Relaxed surfaces of Ti2NbSn (Fm-3m)

Miller indices refer to the conventional cell with roughly a = 6.6 Å. A slab's termination, or an adsorbate's site, needn't be the most stable one. Unless it was free, the lattice is the bulk crystal's, which may come from another functional.

A (110) slab (4 Nb, 4 Sn and 8 Ti atoms), relaxed in r2SCAN:
16
Lattice="4.6533 0 0 0 6.5807 0 0 0 21.7599" pbc="T T F"
Sn 0 0 7.317
Ti 2.327 1.717 7.449
Nb 0 3.29 7.434
Ti 2.327 4.863 7.45
Nb 2.327 0.001 9.678
Ti 0 1.68 9.666
Ti 0 4.901 9.667
Sn 2.327 3.291 9.828
Sn 0 0 11.931
Ti 2.327 1.611 12.093
Nb 0 3.291 12.082
Ti 2.327 4.97 12.094
Nb 2.327 0 14.326
Ti 0 1.573 14.31
Ti 0 5.007 14.311
Sn 2.327 3.29 14.442

A (110) slab with H added as an adsorbate (1 H, 8 Nb, 8 Sn and 16 Ti atoms), relaxed in r2SCAN with the first 16 atoms held:
33
Lattice="4.6533 6.5807 0 -4.6533 6.5807 0 0 0 21.7599" pbc="T T F"
Sn 0 0 6.067
Sn 0 6.581 6.067
Nb 0 3.29 6.184
Ti -2.327 4.863 6.2
Ti 2.327 4.863 6.2
Ti -2.327 8.298 6.199
Ti 2.327 8.298 6.199
Nb 0 9.871 6.184
Ti 0 1.68 8.416
Ti 0 4.901 8.417
Nb -2.327 6.582 8.428
Nb 2.327 6.582 8.428
Ti 0 8.26 8.416
Ti 0 11.482 8.417
Sn -2.327 3.291 8.578
Sn 2.327 3.291 8.578
Sn -0.017 6.581 10.7
Sn 4.649 6.581 10.694
Nb -0.002 3.284 10.829
Ti -2.326 4.959 10.832
Ti 2.312 4.972 10.843
Ti -2.326 8.204 10.832
Ti 2.312 8.19 10.843
Nb -0.002 9.878 10.829
Nb -2.279 6.582 13.012
Ti -0.005 1.532 13.11
Ti 0.004 4.981 13.064
Nb 2.264 6.581 13.074
Ti 0.004 8.181 13.063
Ti -0.005 11.631 13.11
Sn -2.322 3.289 13.185
Sn -2.322 9.873 13.184
H -3.972 6.581 14.127

A (110) slab with H added as an adsorbate (1 H, 8 Nb, 8 Sn and 16 Ti atoms), relaxed in r2SCAN with the first 16 atoms held:
33
Lattice="4.6533 6.5807 0 -4.6533 6.5807 0 0 0 21.7599" pbc="T T F"
Sn 0 0 6.067
Sn 0 6.581 6.067
Nb 0 3.29 6.184
Ti -2.327 4.863 6.2
Ti 2.327 4.863 6.2
Ti -2.327 8.298 6.199
Ti 2.327 8.298 6.199
Nb 0 9.871 6.184
Ti 0 1.68 8.416
Ti 0 4.901 8.417
Nb -2.327 6.582 8.428
Nb 2.327 6.582 8.428
Ti 0 8.26 8.416
Ti 0 11.482 8.417
Sn -2.327 3.291 8.578
Sn 2.327 3.291 8.578
Sn 0 0.001 10.693
Sn 0 6.581 10.684
Nb 0 3.281 10.824
Ti -2.326 4.972 10.843
Ti 2.326 4.972 10.843
Ti -2.326 8.191 10.843
Ti 2.326 8.191 10.843
Nb 0 9.881 10.824
Ti 0 1.573 13.067
Ti 0 4.993 13.06
Nb -2.325 6.581 13.063
Nb 2.325 6.581 13.063
Ti 0 8.17 13.06
Ti 0 11.59 13.067
Sn -2.327 3.291 13.188
Sn 2.327 3.291 13.188
H 0 6.582 14.132
